Relaxed crystal structures

NbBr5 (C2/m), relaxed in r2SCAN+rVV10:
{"group": "C2/m", "cell": {"a": 6.506, "b": 18.663, "c": 6.479, "beta": 108.76}, "sites": [["Nb", "4g", 0, 0.1118, 0], ["Br", "4i", 0.2296, 0, 0.2323], ["Br", "8j", 0.2478, 0.1934, 0.2516], ["Br", "8j", 0.2348, 0.0987, 0.7683]]}

NbBr5 (C2/m), relaxed in r2SCAN:
{"group": "C2/m", "cell": {"a": 6.737, "b": 19.073, "c": 6.696, "beta": 108.79}, "sites": [["Nb", "4g", 0, 0.1105, 0], ["Br", "4i", 0.2202, 0, 0.2239], ["Br", "8j", 0.2405, 0.1899, 0.2452], ["Br", "8j", 0.2276, 0.0982, 0.7761]]}

NbBr4 (C2/m), relaxed in r2SCAN+rVV10:
{"group": "I2/m", "cell": {"a": 8.668, "b": 7.159, "c": 9.261, "beta": 87.29}, "sites": [["Nb", "4g", 0, 0.2161, 0], ["Br", "4i", -0.0402, 0, 0.2196], ["Br", "4i", -0.034, 0.5, 0.1909], ["Br", "8j", 0.28, 0.2449, 0.0329]]}

NbBr4 (I4122), no spin, relaxed in r2SCAN+rVV10:
{"group": "I4_122", "cell": {"a": 6.344, "c": 28.15}, "sites": [["Nb", "8c", 0, 0, 0.0556], ["Br", "8d", 0.2257, 0.2257, 0], ["Br", "8f", 0.1856, 0.25, 0.125], ["Br", "16g", 0.2946, 0.7529, 0.0636]]}

NbBr4 (Cc), relaxed in r2SCAN+rVV10:
{"group": "Cc", "cell": {"a": 7.508, "b": 24.739, "c": 7.018, "beta": 120.15}, "sites": [["Nb", "4a", -0.105, -0.0713, 0], ["Nb", "4a", 0.1005, -0.1801, -0.0166], ["Br", "4a", -0.2628, -0.1462, -0.2812], ["Br", "4a", 0.2748, -0.102, 0.2557], ["Br", "4a", -0.4318, -0.0206, -0.225], ["Br", "4a", -0.0141, -0.2694, -0.2791], ["Br", "4a", 0.2504, -0.1486, -0.2395], ["Br", "4a", 0.0469, -0.0197, -0.2197], ["Br", "4a", -0.2088, -0.1057, 0.2514], ["Br", "4a", 0.011, -0.229, 0.2257]]}

NbBr4 (Cc), no spin, relaxed in r2SCAN+rVV10:
{"group": "Cc", "cell": {"a": 7.539, "b": 12.195, "c": 12.338, "beta": 88.09}, "sites": [["Nb", "4a", -0.105, 0.1221, 0.105], ["Nb", "4a", 0.1238, 0.1292, -0.1115], ["Br", "4a", -0.1361, 0.2585, -0.0485], ["Br", "4a", 0.1317, -0.0131, 0.0392], ["Br", "4a", -0.3794, 0.2385, 0.2101], ["Br", "4a", -0.1291, 0.0185, -0.2116], ["Br", "4a", 0.3498, 0.0135, -0.21], ["Br", "4a", -0.3555, 0.0091, 0.0477], ["Br", "4a", 0.3424, 0.2499, -0.0359], ["Br", "4a", 0.0937, 0.2316, 0.2123]]}

TlSBr7 (R3), relaxed in r2SCAN+rVV10:
{"group": "R3", "cell": {"a": 8.743, "c": 15.43}, "sites": [["S", "3a", 0, 0, 0], ["Tl", "3a", 0, 0, 0.5635], ["Br", "3a", 0, 0, 0.7283], ["Br", "9b", 0.1526, -0.188, 0.1728], ["Br", "9b", 0.2216, -0.013, -0.0646]]}

TlSBr7 (R3m), relaxed in r2SCAN+rVV10:
{"group": "R3m", "cell": {"a": 8.333, "c": 22.278}, "sites": [["S", "3a", 0, 0, 0], ["Tl", "3a", 0, 0, 0.4577], ["Br", "3a", 0, 0, 0.583], ["Br", "9b", 0.3506, 0.1753, 0.443], ["Br", "9b", 0.2798, 0.1399, -0.0416]]}

NbBr4 (Cmce), relaxed in r2SCAN+rVV10:
{"group": "Cmce", "cell": {"a": 14.136, "b": 13.075, "c": 6.14}, "sites": [["Nb", "8d", 0.1101, 0, 0], ["Br", "8f", 0, 0.087, 0.2749], ["Br", "8e", 0.25, 0.084, 0.25], ["Br", "16g", 0.1264, 0.8435, 0.2176]]}
